Relaxed structures from a DFT study of the Σ9 (221)[1-10] symmetric tilt grain boundary in fluorite NiSi2

They can include metastable forms and reference structures, such as a clean host or a free molecule. Learned potentials proposed many of the starting structures, and made any amorphous part.

One form of the boundary (26 Ni and 52 Si atoms), relaxed in r2SCAN:
78
Lattice="3.8085 0 0 0 11.4256 0 0 0 23.8145" pbc="T T T"
Si 0 10.518 0.419
Si 1.904 4.733 0.723
Ni 0 3.435 1.093
Si 1.904 2.17 1.477
Si 0 7.903 1.537
Ni 1.904 6.656 2.074
Si 1.904 11.111 2.252
Si 0 5.368 2.428
Ni 0 9.902 2.554
Si 1.904 8.695 3.176
Si 0 2.761 3.339
Ni 1.904 1.504 3.704
Si 0 0.245 4.026
Si 1.904 6.015 4.456
Ni 0 4.685 4.559
Si 1.904 3.426 4.945
Si 1.904 9.214 5.455
Si 1.904 0.346 5.941
Ni 0 10.468 5.901
Si 0 6.044 6.329
Ni 1.904 7.262 6.671
Si 0 8.529 7.053
Si 1.904 2.982 7.22
Ni 0 4.235 7.748
Si 0 11.132 8.014
Si 1.904 5.439 8.114
Ni 1.904 0.998 8.375
Si 0 2.251 8.856
Si 1.904 7.913 8.906
Ni 0 9.161 9.31
Si 1.904 10.469 9.665
Si 0 4.838 9.916
Ni 1.904 6.088 10.389
Si 1.904 1.617 10.642
Si 0 7.347 10.759
Ni 0 2.893 11.141
Si 0 9.809 11.544
Si 1.904 4.146 11.68
Ni 1.904 11.068 11.892
Si 0 0.908 12.327
Si 1.904 6.693 12.631
Ni 0 7.991 13
Si 0 3.523 13.444
Si 1.904 9.256 13.384
Ni 1.904 4.77 13.981
Si 1.904 0.314 14.159
Si 0 6.058 14.335
Ni 0 1.523 14.462
Si 1.904 2.731 15.083
Si 0 8.665 15.246
Ni 1.904 9.921 15.611
Si 0 11.181 15.933
Si 1.904 5.411 16.363
Ni 0 6.74 16.467
Si 1.904 8 16.853
Si 1.904 2.212 17.363
Ni 0 0.957 17.809
Si 1.904 11.079 17.848
Si 0 5.381 18.237
Ni 1.904 4.164 18.578
Si 0 2.897 18.96
Si 1.904 8.443 19.127
Ni 0 7.191 19.655
Si 0 0.294 19.921
Si 1.904 5.986 20.021
Ni 1.904 10.428 20.282
Si 1.904 3.513 20.814
Si 0 9.175 20.763
Ni 0 2.265 21.217
Si 1.904 0.957 21.573
Si 0 6.587 21.823
Ni 1.904 5.338 22.296
Si 1.904 9.809 22.549
Si 0 4.078 22.666
Ni 0 8.533 23.048
Si 0 1.616 23.451
Si 1.904 7.28 23.587
Ni 1.904 0.358 23.799

One form of the boundary (28 Ni and 56 Si atoms), relaxed in r2SCAN:
84
Lattice="3.8085 0 0 0 11.4256 0 0 0 25.5974" pbc="T T T"
Ni 2.856 10.859 0.122
Si 0.952 9.599 0.574
Si 2.856 3.894 0.672
Ni 0.952 2.63 1.139
Si 0.952 7.066 1.444
Si 2.856 1.334 1.501
Ni 2.856 5.854 1.818
Si 0.952 4.61 2.357
Si 2.856 10.171 2.353
Ni 0.952 8.944 2.78
Si 2.856 7.711 3.212
Si 0.952 1.978 3.477
Ni 2.856 0.616 3.637
Si 0.952 10.76 4.122
Si 0.952 5.197 4.628
Ni 2.856 6.471 5.054
Si 0.952 7.922 5.162
Si 2.856 2.06 5.374
Ni 0.952 3.158 5.824
Si 2.856 11.198 5.857
Si 2.856 4.503 6.23
Ni 0.952 10.199 6.338
Si 0.952 1.095 7.09
Si 2.856 6.983 7.233
Ni 0.952 8.181 7.658
Si 2.856 9.565 7.894
Si 0.952 3.755 8.052
Ni 2.856 5.009 8.519
Si 2.856 0.514 8.87
Si 0.952 6.301 8.919
Ni 0.952 1.794 9.312
Si 2.856 3.063 9.767
Si 0.952 8.82 9.848
Ni 2.856 10.074 10.299
Si 2.856 5.643 10.735
Si 0.952 11.345 10.698
Ni 0.952 6.904 11.195
Si 0.952 2.434 11.552
Si 2.856 8.179 11.65
Ni 2.856 3.689 11.995
Si 0.952 4.957 12.449
Si 2.856 10.695 12.547
Ni 0.952 0.567 12.921
Si 2.856 1.826 13.372
Si 0.952 7.532 13.471
Ni 2.856 8.795 13.938
Si 2.856 4.36 14.242
Si 0.952 10.092 14.3
Ni 0.952 5.572 14.616
Si 0.952 1.254 15.152
Si 2.856 6.816 15.155
Ni 2.856 2.482 15.579
Si 0.952 3.714 16.011
Si 2.856 9.448 16.276
Ni 0.952 10.81 16.436
Si 2.856 0.665 16.921
Si 2.856 6.229 17.426
Ni 0.952 4.954 17.853
Si 2.856 3.504 17.96
Si 0.952 9.365 18.173
Ni 2.856 8.267 18.623
Si 0.952 0.228 18.656
Si 0.952 6.923 19.029
Ni 2.856 1.227 19.137
Si 2.856 10.331 19.889
Si 0.952 4.443 20.031
Ni 2.856 3.244 20.457
Si 0.952 1.861 20.692
Si 2.856 7.67 20.851
Ni 0.952 6.416 21.317
Si 2.856 5.125 21.717
Si 0.952 10.912 21.669
Ni 2.856 9.632 22.111
Si 2.856 2.606 22.647
Si 0.952 8.363 22.566
Ni 0.952 1.352 23.098
Si 2.856 0.08 23.496
Si 0.952 5.783 23.534
Ni 2.856 4.522 23.994
Si 0.952 3.247 24.449
Si 2.856 8.992 24.351
Ni 0.952 7.737 24.793
Si 2.856 6.468 25.248
Si 0.952 0.73 25.346

One form of the boundary (28 Ni and 56 Si atoms), relaxed in r2SCAN:
84
Lattice="3.8085 0 0 0 11.4256 0 0 0 26.1561" pbc="T T T"
Si 0 7.369 0.253
Si 1.904 1.608 0.357
Ni 0 0.375 0.912
Si 0 4.772 1.209
Si 1.904 10.525 1.281
Ni 1.904 3.483 1.724
Si 1.904 7.992 2.097
Si 0 2.226 2.3
Ni 0 6.724 2.46
Si 1.904 5.483 2.939
Si 0 11.167 3.157
Ni 1.904 9.881 3.494
Si 0 8.576 3.869
Si 1.904 2.781 3.994
Ni 0 1.555 4.635
Si 0 6.024 4.705
Ni 1.904 4.767 5.047
Si 1.904 0.284 5.101
Si 1.904 9.167 5.679
Si 0 3.604 5.811
Ni 0 7.876 6
Si 0 0.916 7.038
Si 1.904 6.807 6.997
Si 1.904 4.443 7.292
Ni 1.904 10.894 7.309
Si 0 9.641 7.443
Ni 0 7.53 8.478
Si 0 2.582 8.916
Si 1.904 8.716 9.01
Ni 1.904 3.924 9.403
Si 0 5.373 9.665
Si 1.904 11.134 9.724
Ni 0 0.823 10.462
Si 1.904 2.09 10.73
Si 0 7.867 10.715
Ni 1.904 9.154 11.231
Si 1.904 4.694 11.532
Si 0 10.399 11.705
Ni 0 5.981 12.068
Si 1.904 7.249 12.526
Si 0 1.509 12.582
Ni 1.904 2.789 12.973
Si 0 4.057 13.331
Si 1.904 9.817 13.435
Ni 0 11.05 13.99
Si 0 6.654 14.287
Si 1.904 0.901 14.359
Ni 1.904 7.943 14.803
Si 1.904 3.434 15.175
Si 0 9.2 15.379
Ni 0 4.701 15.538
Si 1.904 5.943 16.017
Si 0 0.259 16.235
Ni 1.904 1.545 16.572
Si 0 2.85 16.948
Si 1.904 8.644 17.072
Ni 0 9.871 17.713
Si 0 5.401 17.783
Ni 1.904 6.659 18.125
Si 1.904 11.142 18.179
Si 1.904 2.259 18.757
Si 0 7.822 18.889
Ni 0 3.55 19.078
Si 1.904 4.618 20.075
Si 0 10.51 20.116
Ni 1.904 0.532 20.387
Si 1.904 6.983 20.37
Si 0 1.785 20.521
Ni 0 3.896 21.556
Si 0 8.844 21.994
Si 1.904 2.709 22.088
Ni 1.904 7.501 22.481
Si 0 6.052 22.743
Si 1.904 0.292 22.802
Ni 0 10.602 23.54
Si 0 3.559 23.793
Si 1.904 9.336 23.808
Ni 1.904 2.272 24.309
Si 1.904 6.731 24.61
Si 0 1.027 24.783
Ni 0 5.445 25.146
Si 1.904 4.176 25.604
Si 0 9.916 25.66
Ni 1.904 8.636 26.052

The cleaved cell (26 Ni and 52 Si atoms), relaxed in r2SCAN:
78
Lattice="3.8085 0 0 0 11.4256 0 0 0 36.8145" pbc="T T F"
Si 1.907 9.352 6.808
Ni 0.003 10.584 7.271
Si 1.907 0.456 7.604
Si 0.003 6.061 7.667
Ni 1.907 7.31 8.048
Si 1.907 2.769 8.404
Si 0.003 8.588 8.382
Ni 0.003 4.087 8.907
Si 1.907 5.362 9.299
Si 0.003 11.167 9.39
Ni 1.907 0.958 9.963
Si 1.907 7.909 10.235
Si 0.003 2.248 10.253
Ni 0.003 9.185 10.67
Si 0.003 4.742 11.123
Si 1.907 10.432 11.121
Ni 1.907 6.013 11.633
Si 0.003 7.291 12.023
Si 1.907 1.617 12.104
Ni 0.003 2.894 12.559
Si 0.003 9.813 12.893
Si 1.907 4.138 13.004
Ni 1.907 11.06 13.35
Si 0.003 0.9 13.744
Si 1.907 6.648 13.89
Ni 0.003 7.948 14.276
Si 1.907 9.197 14.716
Si 0.003 3.518 14.811
Ni 1.907 4.767 15.316
Si 1.907 0.293 15.562
Si 0.003 6.036 15.63
Ni 0.003 1.512 15.91
Si 1.907 2.75 16.398
Si 0.003 8.604 16.539
Ni 1.907 9.86 16.945
Si 0.003 11.079 17.27
Si 1.907 5.382 17.676
Ni 0.003 6.704 17.772
Si 1.907 7.946 18.167
Si 1.907 2.234 18.648
Ni 0.003 0.992 19.043
Si 1.907 11.095 19.138
Si 0.003 5.367 19.544
Ni 1.907 4.147 19.87
Si 0.003 2.891 20.276
Si 1.907 8.462 20.417
Ni 0.003 7.225 20.904
Si 0.003 0.323 21.184
Si 1.907 6.006 21.252
Ni 1.907 10.48 21.499
Si 0.003 9.231 22.004
Si 1.907 3.484 22.098
Ni 0.003 2.235 22.538
Si 1.907 0.935 22.925
Si 0.003 6.613 23.07
Ni 1.907 5.347 23.464
Si 1.907 9.85 23.811
Si 0.003 4.1 23.921
Ni 0.003 8.606 24.256
Si 1.907 7.33 24.71
Si 0.003 1.578 24.792
Ni 1.907 0.3 25.181
Si 1.907 4.719 25.694
Si 0.003 10.455 25.692
Ni 0.003 3.472 26.144
Si 1.907 2.196 26.58
Si 0.003 7.961 26.562
Ni 1.907 6.671 26.851
Si 0.003 5.454 27.425
Si 1.907 11.075 27.516
Ni 0.003 9.8 27.907
Si 0.003 2.875 28.432
Si 1.907 8.482 28.41
Ni 1.907 1.597 28.766
Si 0.003 0.348 29.148
Si 1.907 6.168 29.21
Ni 0.003 4.871 29.543
Si 1.907 3.64 30.007
